Relaxed surfaces of U2Co3Si (P63/mmc)

Miller indices refer to the conventional cell with roughly a = 5.1 Å, c = 7.5 Å. A slab's termination, or an adsorbate's site, needn't be the most stable one. Unless it was free, the lattice is the bulk crystal's, which may come from another functional.

A (0001) slab (12 Co, 4 Si and 8 U atoms, net moment 6.3 μB), relaxed in r2SCAN with the first 8 atoms held:
24
Lattice="5.1344 0 0 -2.5672 4.4465 0 0 0 28.908" pbc="T T F"
U 2.567 1.482 12.711
Si 0 0 13.257
U 0 2.964 13.802
Co 1.292 0.746 15.106
Co 3.843 0.746 15.106
Co 2.567 2.955 15.106
U 0 2.964 16.409
Si 0 0 16.955
Co 1.324 0.764 7.874
Co 3.81 0.764 7.874
Co 2.567 2.918 7.874
U 0 2.964 8.469
Si 0 0 9.598
U 2.567 1.482 10.163
Co 0 1.512 11.395
Co -1.258 3.691 11.395
Co 1.258 3.691 11.395
U 2.567 1.482 17.482
Co 0 1.484 18.809
Co -1.282 3.705 18.809
Co 1.282 3.705 18.809
U 2.567 1.482 20.068
Si 0 0 20.705
U 0 2.964 21.148

A (10-10) slab (18 Co, 6 Si and 12 U atoms), relaxed in r2SCAN:
36
Lattice="5.1344 0 0 0 7.3958 0 0 0 27.296" pbc="T T F"
U 0 4.131 7.644
U 0 6.962 7.644
Co 2.567 5.547 7.741
Co 1.226 1.849 8.555
Co 3.908 1.849 8.555
Si 2.567 3.7 9.145
Si 2.567 7.394 9.145
Co 1.268 5.547 9.92
Co 3.867 5.547 9.92
U 0 0.535 10.698
Co 2.567 1.849 10.724
U 0 3.163 10.698
U 2.567 4.237 12.147
Co 0 5.547 12.144
U 2.567 6.856 12.147
Co 1.292 1.849 12.922
Co 3.842 1.849 12.922
Si 0 0 13.648
Si 0 3.698 13.648
Co 1.292 5.547 14.374
Co 3.843 5.547 14.374
U 2.567 0.539 15.149
U 2.567 3.159 15.149
Co 0 1.849 15.152
U 0 4.233 16.598
Co 2.567 5.547 16.572
U 0 6.861 16.598
Co 1.268 1.849 17.377
Co 3.867 1.849 17.377
Si 2.567 0.002 18.151
Si 2.567 3.696 18.151
Co 1.226 5.547 18.741
Co 3.909 5.547 18.741
Co 2.567 1.849 19.556
U 0 0.434 19.652
U 0 3.264 19.652

A (11-22) slab (30 Co, 10 Si and 20 U atoms), relaxed in r2SCAN:
60
Lattice="8.893 0 0 0 9.0033 0 0 0 25.9641" pbc="T T F"
Co 2.889 8.794 8.192
U 7.48 1.006 8.459
U 5.84 5.7 8.483
Si 4.415 1.61 8.72
Si 8.826 6.147 8.758
U 2.971 6.322 8.792
Co 0.698 8.332 8.792
Co 3.662 3.864 8.897
U 1.426 2.201 8.981
Co 5.192 8.446 9.005
Co 8.038 4.018 9.06
Co 5.901 3.043 9.816
Co 7.371 7.583 9.838
U 1.467 4.242 10.57
U 2.938 8.685 10.668
Si 8.887 0.122 10.864
Co 3.655 2.318 10.888
Co 8.126 2.327 10.877
Si 4.442 4.614 10.88
Co 0.753 6.841 10.882
Co 5.173 6.835 10.885
U 5.912 0.576 11.199
U 7.402 5.02 11.192
Co 1.473 1.629 11.921
Co 2.961 6.12 11.91
U 5.923 2.719 12.668
U 7.418 7.201 12.663
Co 3.683 0.899 12.986
Co 8.126 0.893 12.989
Si 0 3.147 12.983
Co 0.767 5.402 12.977
Co 5.211 5.396 12.979
Si 4.447 7.649 12.983
U 2.971 3.576 13.298
U 1.475 8.098 13.303
Co 7.42 4.666 14.044
Co 5.932 0.175 14.056
U 1.491 1.275 14.774
U 2.982 5.719 14.767
Si 4.451 1.681 15.085
Co 0.767 3.968 15.089
Co 5.238 3.977 15.077
Si 0.006 6.173 15.102
Co 3.72 8.463 15.081
Co 8.14 8.458 15.084
U 5.955 6.613 15.298
U 7.426 2.053 15.396
Co 2.992 3.252 16.15
Co 1.522 7.715 16.127
Co 0.855 2.277 16.906
U 7.467 4.094 16.985
Co 3.7 6.851 16.96
Co 5.231 2.431 17.069
Si 0.068 0.148 17.207
Si 4.478 4.684 17.246
Co 8.195 6.966 17.174
U 5.923 8.976 17.174
U 3.053 0.596 17.483
U 1.413 5.289 17.507
Co 6.003 6.505 17.773

A (10-12) slab (24 Co, 8 Si and 16 U atoms, net moment 4 μB), relaxed in r2SCAN:
48
Lattice="5.1344 0 0 0 11.5665 0 0 0 26.6836" pbc="T T F"
U 0 2.337 7.771
Co 1.251 11.177 8.405
Co 3.884 11.177 8.405
U 2.567 8.744 8.639
Co 0 4.807 8.932
Si 0 7.085 8.983
Si 2.567 1.385 9.064
U 2.567 5.411 9.518
Co 0 9.37 9.502
Co 1.281 3.021 10.061
Co 3.853 3.021 10.061
U 0 0.53 10.439
U 2.567 10.303 10.656
Co 1.301 7.691 10.92
Co 3.833 7.691 10.92
U 0 5.223 11.427
Co 2.567 1.316 11.469
Si 2.567 3.668 11.934
Si 0 9.423 11.889
Co 2.567 6.007 12.367
U 0 2.191 12.457
Co 1.282 11.179 12.853
Co 3.853 11.179 12.853
U 2.567 8.611 13.192
U 0 6.873 13.445
Co 1.283 4.31 13.818
Co 3.852 4.31 13.818
U 2.567 1.709 14.241
Co 0 9.467 14.296
Si 0 0.218 14.771
Si 2.567 6.076 14.781
Co 0 2.588 15.205
U 2.567 10.229 15.207
Co 1.265 7.809 15.737
Co 3.869 7.809 15.737
U 0 5.189 16.014
U 2.567 3.405 16.224
Co 1.287 0.897 16.639
Co 3.847 0.897 16.639
Co 2.567 6.125 17.161
U 0 10.179 17.406
Si 0 2.544 17.626
Si 2.567 8.423 17.656
Co 2.567 10.711 17.81
U 0 6.798 17.993
Co 1.319 4.32 18.277
Co 3.815 4.32 18.277
U 2.567 1.65 18.928

A (10-11) slab (18 Co, 6 Si and 12 U atoms, net moment 2.4 μB), relaxed in r2SCAN with the first 12 atoms held:
36
Lattice="5.1344 0 0 2.5672 8.6295 0 0 0 26.2173" pbc="T T F"
Co 2.567 3.231 11.549
U 2.567 6.042 11.521
Si 2.567 0.878 11.875
U 5.134 4.344 12.229
Co 5.134 7.154 12.2
U 2.567 8.276 12.864
Co 1.276 2.078 13.467
Co 3.859 2.078 13.467
Si 2.567 4.047 13.78
Co 3.859 6.016 14.094
Co 6.41 6.016 14.094
U 5.134 8.448 14.696
Co 5.134 5.572 7.87
U 5.134 8.395 7.877
Si 5.134 3.242 8.027
U 2.567 6.242 8.231
Co 5.134 0.932 8.56
U 2.567 2.144 9.059
Co 3.859 4.334 9.695
Co 6.41 4.334 9.695
Si 5.134 6.351 9.984
Co 3.829 8.279 10.28
Co 6.44 8.279 10.28
U 5.134 2.049 10.88
U 5.134 3.682 15.284
Co 5.134 0.986 15.39
Si 2.567 7.249 15.65
Co 2.567 4.929 15.977
U 2.567 2.125 16.278
U 5.134 5.905 16.566
Co 3.866 8.416 17.25
Co 6.403 8.416 17.25
Si 5.134 1.742 17.695
Co 1.272 3.821 17.781
Co 3.862 3.821 17.781
U 2.567 6.322 18.381

A (11-20) slab (30 Co, 10 Si and 20 U atoms), relaxed in r2SCAN:
60
Lattice="7.3958 0 0 0 8.893 0 0 0 28.2721" pbc="T T F"
Co 1.849 3.324 8.018
Co 5.547 5.57 8.017
U 0.341 1.513 8.937
U 3.357 1.513 8.937
U 4.039 7.381 8.936
U 7.055 7.381 8.936
Si 0 4.447 8.963
Si 3.697 4.447 8.963
Co 5.547 3.088 9.156
Co 1.849 5.805 9.157
Co 5.547 0.754 10.185
Co 1.849 8.139 10.185
Co 1.849 3.617 10.362
Co 5.547 5.276 10.362
Si 0 0 11.535
Si 3.698 0 11.535
Co 1.849 1.449 11.538
Co 5.547 7.444 11.538
U 4.241 2.971 11.592
U 6.853 2.971 11.592
U 0.543 5.923 11.593
U 3.155 5.923 11.593
Co 5.547 0.759 12.841
Co 1.849 8.134 12.84
Co 1.849 3.661 12.863
Co 5.547 5.232 12.863
U 0.537 1.464 14.136
U 3.161 1.464 14.136
Co 5.547 2.963 14.136
Si 0 4.446 14.136
Si 3.698 4.446 14.136
Co 1.849 5.929 14.136
U 4.235 7.429 14.136
U 6.859 7.429 14.136
Co 5.547 0.759 15.432
Co 1.849 3.661 15.409
Co 5.547 5.232 15.409
Co 1.849 8.134 15.432
Si 0 0 16.737
Si 3.698 0 16.737
Co 1.849 1.449 16.735
U 4.241 2.971 16.68
U 6.853 2.971 16.68
U 0.543 5.923 16.679
U 3.155 5.923 16.679
Co 5.547 7.444 16.734
Co 1.849 3.617 17.91
Co 5.547 5.276 17.91
Co 5.547 0.754 18.087
Co 1.849 8.139 18.087
Co 5.547 3.088 19.116
Co 1.849 5.805 19.115
U 0.341 1.513 19.335
U 3.357 1.513 19.335
Si 0 4.447 19.309
Si 3.697 4.447 19.309
U 4.039 7.381 19.336
U 7.055 7.381 19.336
Co 1.849 3.324 20.254
Co 5.547 5.57 20.255

A (10-13) slab (30 Co, 10 Si and 20 U atoms, net moment 3.1 μB), relaxed in r2SCAN with the first 20 atoms held:
60
Lattice="5.1344 0 0 2.5672 15.2526 0 0 0 26.0161" pbc="T T F"
U 2.567 10.332 11.062
Co 3.843 12.912 11.122
Co 6.426 12.912 11.122
U 2.567 0.232 11.186
Co 5.134 3.994 11.838
Si 2.567 7.475 12.022
Co 5.134 10.956 12.206
Co 1.292 2.037 12.923
Co 3.843 2.037 12.923
U 2.567 14.718 12.858
U 2.567 4.618 12.983
Si 5.134 13.157 13.1
U 5.134 6.443 13.218
Co 3.859 9.024 13.278
Co 6.41 9.024 13.278
U 2.567 11.596 13.342
Co 2.567 0.105 13.994
Si 5.134 3.586 14.178
Co 2.567 7.067 14.362
U 5.134 10.829 15.014
Si 5.134 0.052 7.729
Co 2.567 3.375 8.249
U 5.134 3.855 8.638
U 2.567 12.453 8.635
Si 2.567 5.624 8.73
U 5.134 7.266 8.748
U 5.134 14.367 8.804
Co 3.803 9.761 8.869
Co 6.466 9.762 8.869
Co 1.294 1.459 9.001
Co 3.84 1.459 9.001
Co 2.567 7.798 9.646
Si 5.134 11.444 9.808
Co 2.567 14.801 10.074
Co 1.264 5.911 10.747
Co 3.871 5.911 10.747
U 2.567 3.387 10.756
Si 5.134 1.805 10.918
U 5.134 8.538 10.949
U 5.134 0.715 15.131
Co 3.847 13.381 15.085
Co 6.422 13.381 15.085
U 2.567 2.461 15.253
Si 2.567 9.273 15.29
U 5.134 7.689 15.442
Co 1.304 5.149 15.452
Co 3.83 5.149 15.452
Co 2.567 11.549 16.281
Si 5.134 14.826 16.399
Co 5.134 3.236 16.567
Co 3.88 9.621 17.202
Co 6.388 9.621 17.202
Co 1.222 1.23 17.363
Co 3.912 1.23 17.363
Si 5.134 5.429 17.438
U 5.134 11.887 17.406
U 2.567 3.763 17.53
U 2.567 13.886 17.5
U 2.567 7.163 17.552
Co 5.134 7.68 17.944

A (21-30) slab (42 Co, 14 Si and 28 U atoms), relaxed in r2SCAN:
84
Lattice="7.3958 0 0 0 13.5843 0 0 0 26.6242" pbc="T T F"
U 4.057 12.861 7.739
U 7.037 12.861 7.739
Co 5.547 6.057 7.771
Co 1.849 11.21 8.069
Co 1.849 4.214 8.175
Si 3.729 9.837 8.352
Si 7.365 9.837 8.352
Co 5.547 1.29 8.594
Co 5.547 8.398 8.585
U 0.458 6.843 8.719
U 3.24 6.843 8.719
Co 1.849 13.539 8.972
U 4.182 3.812 9.214
U 6.912 3.812 9.214
Co 5.547 10.838 9.347
Co 1.849 9.193 9.605
Co 1.849 2.405 9.803
Si 0.014 0.989 10.05
Si 3.684 0.989 10.05
Co 5.547 6.339 10.178
Co 5.547 13.119 10.307
Co 1.849 4.817 10.517
U 0.544 11.664 10.568
U 3.154 11.664 10.568
U 4.234 8.745 11.029
U 6.86 8.745 11.029
Co 5.547 1.966 11.08
Co 1.849 7.28 11.294
Co 1.849 0.483 11.469
Si 3.702 5.805 11.53
Si 7.391 5.805 11.53
Co 5.547 4.349 11.842
Co 5.547 11.181 11.917
U 0.537 2.927 12.233
U 3.161 2.927 12.233
Co 1.849 9.692 12.171
Co 5.547 6.799 12.689
U 4.232 0.016 12.829
U 6.861 0.016 12.829
Co 1.849 5.322 13.031
Co 1.849 12.134 13.083
Si 0 10.673 13.312
Si 3.698 10.673 13.312
Co 5.547 9.213 13.541
Co 5.547 2.44 13.593
U 0.534 7.747 13.795
U 3.164 7.747 13.795
Co 1.849 0.964 13.936
U 4.234 4.835 14.391
U 6.859 4.835 14.391
Co 5.547 11.655 14.453
Co 1.849 10.166 14.707
Co 1.849 3.414 14.782
Si 0.005 1.958 15.094
Si 3.693 1.958 15.094
Co 5.547 7.279 15.155
Co 5.547 0.483 15.33
Co 1.849 5.796 15.544
U 0.536 12.601 15.595
U 3.162 12.601 15.595
Co 5.547 2.945 16.107
U 4.241 9.683 16.056
U 6.852 9.683 16.056
Co 1.849 8.228 16.317
Co 1.849 1.423 16.446
Si 3.712 6.774 16.574
Si 7.382 6.774 16.574
Co 5.547 5.357 16.821
Co 5.547 12.154 17.019
Co 1.849 10.509 17.277
U 0.484 3.951 17.41
U 3.214 3.951 17.41
Co 5.547 7.808 17.652
U 4.156 0.92 17.905
U 6.938 0.92 17.905
Co 1.849 6.471 18.029
Co 1.849 12.949 18.039
Si 0.031 11.51 18.272
Si 3.667 11.51 18.272
Co 5.547 3.549 18.449
Co 5.547 10.137 18.555
Co 1.849 1.706 18.853
U 0.359 8.486 18.885
U 3.339 8.486 18.885

A (11-23) slab (36 Co, 12 Si and 24 U atoms, net moment 2.9 μB), relaxed in r2SCAN with the first 29 atoms held:
72
Lattice="8.893 0 0 4.4465 10.6776 0 0 0 25.6955" pbc="T T F"
Si 8.893 7.684 10.873
Co 2.955 4.552 11.317
U 5.929 8.062 11.266
Co 8.147 9.896 11.312
Co 12.594 9.885 11.323
U 5.929 1.042 11.369
Si 8.893 1.419 11.762
U 2.964 1.797 12.155
Co 5.192 3.62 12.212
Co 9.639 3.632 12.201
Co 10.385 8.965 12.207
U 7.411 5.455 12.258
Si 4.447 5.832 12.651
U 10.375 6.21 13.044
Co 7.402 2.7 13.096
Co 3.701 8.045 13.09
Co 8.147 8.033 13.101
U 5.929 9.868 13.147
Si 8.893 10.245 13.54
U 11.857 10.623 13.934
Co 0.746 1.768 13.99
Co 5.192 1.78 13.979
U 2.964 3.603 14.036
Co 5.938 7.113 13.985
Si 8.893 3.981 14.429
U 5.929 4.358 14.823
Co 2.955 0.848 14.874
Co 3.701 6.181 14.879
Co 8.147 6.193 14.868
U 1.26 1.282 7.842
U 5.923 4.931 7.855
Co 3.544 3.009 7.975
Co 11.824 7.803 8.089
Co 8.035 3.056 8.167
Si 8.873 5.194 8.215
U 3.003 5.348 8.246
Co 5.887 2.079 8.74
Co 9.593 7.327 8.681
U 7.531 9.019 8.668
Co 5.209 7.306 8.84
Si 4.48 9.48 9.015
U 10.366 10.022 9.401
Co 3.661 1.03 9.525
Co 8.132 0.979 9.511
Co 7.391 6.378 9.559
U 1.488 3.03 9.697
Si 4.45 3.308 10.029
Co 1.48 0.113 10.391
U 7.41 3.607 10.387
Co 9.647 5.457 10.438
Co 5.185 5.456 10.451
U 11.833 7.302 10.561
U 10.367 8.026 14.907
Si 4.444 8.361 15.295
U 7.426 8.615 15.618
Co 5.286 10.603 15.682
Co 10.396 5.272 15.767
Co 9.653 10.663 15.755
U 7.406 1.627 15.988
Si 4.396 2.14 16.28
Co 3.681 4.339 16.53
Co 8.153 4.348 16.62
Co 11.934 9.715 16.592
U 1.355 2.67 16.761
U 5.916 6.29 17.09
Si 8.941 6.471 17.11
Co 9.854 8.601 17.115
Co 5.944 3.764 17.213
Co 5.283 8.661 17.354
U 3.047 6.811 17.466
U 7.549 10.369 17.49
Si 0.166 0.099 17.929

A (20-23) slab (42 Co, 14 Si and 28 U atoms, net moment 6.8 μB), relaxed in r2SCAN with the first 31 atoms held:
84
Lattice="5.1344 0 0 2.5672 19.9182 0 0 0 26.8822" pbc="T T F"
Co 5.134 5.866 11.797
Co 3.859 15.835 11.787
Co 6.41 15.835 11.787
Si 5.134 8.238 11.928
Co 1.276 0.642 12.069
Co 3.859 0.642 12.069
Co 5.134 10.61 12.058
U 5.134 13.375 12.568
U 2.567 6.841 12.663
Si 2.567 2.514 12.753
U 5.134 18.106 12.843
U 2.567 11.572 12.938
Co 1.276 4.387 13.438
Co 3.859 4.387 13.438
Co 2.567 14.337 13.448
Si 2.567 16.708 13.579
Co 1.292 9.112 13.72
Co 3.843 9.112 13.72
Co 2.567 19.08 13.709
U 5.134 1.927 14.219
U 5.134 15.311 14.314
Si 5.134 10.984 14.404
U 5.134 6.658 14.494
U 2.567 0.124 14.589
Co 2.567 2.888 15.099
Co 3.843 12.857 15.089
Co 6.426 12.857 15.089
Si 2.567 5.26 15.23
Co 2.567 7.632 15.36
Co 3.859 17.582 15.371
Co 6.41 17.582 15.371
U 2.567 1.313 7.845
Si 5.134 17.13 7.831
U 2.567 6.072 7.996
U 5.134 12.792 8.123
Co 3.807 18.877 8.538
Co 6.461 18.877 8.538
Si 2.567 11.195 8.582
Co 1.265 3.554 8.823
Co 3.869 3.554 8.823
Co 2.567 8.923 8.838
Co 2.567 13.542 8.848
U 2.567 16.141 8.942
U 5.134 9.451 9.116
Si 5.134 5.466 9.421
U 5.134 14.805 9.621
U 5.134 1.233 9.659
Co 1.292 7.271 10.142
Co 3.842 7.271 10.142
Co 5.134 17.357 10.18
Si 5.134 19.7 10.301
Co 2.567 2.106 10.438
Co 3.878 12.078 10.426
Co 6.391 12.078 10.426
U 2.567 4.876 10.906
U 2.567 18.288 10.963
Si 2.567 13.968 11.088
U 2.567 9.678 11.215
U 5.134 3.156 11.357
U 2.567 10.405 15.842
U 5.134 3.878 15.931
Si 2.567 19.427 16.026
U 2.567 15.044 16.056
U 5.134 8.557 16.249
Co 1.301 1.414 16.681
Co 3.833 1.414 16.681
Co 5.134 11.324 16.74
Si 5.134 13.593 16.911
Co 1.283 6.143 17.012
Co 3.852 6.143 17.012
Co 5.134 16.778 17.226
U 2.567 12.245 17.735
Si 2.567 7.915 17.752
U 2.567 3.677 17.859
U 5.134 19.37 17.897
Co 3.904 9.739 18.135
Co 6.365 9.739 18.135
Co 3.846 15.01 18.183
Co 6.423 15.01 18.183
U 2.567 17.25 18.182
Co 5.134 4.378 18.259
Co 2.567 19.746 18.261
Si 5.134 2.101 18.539
U 5.134 7.127 19.157
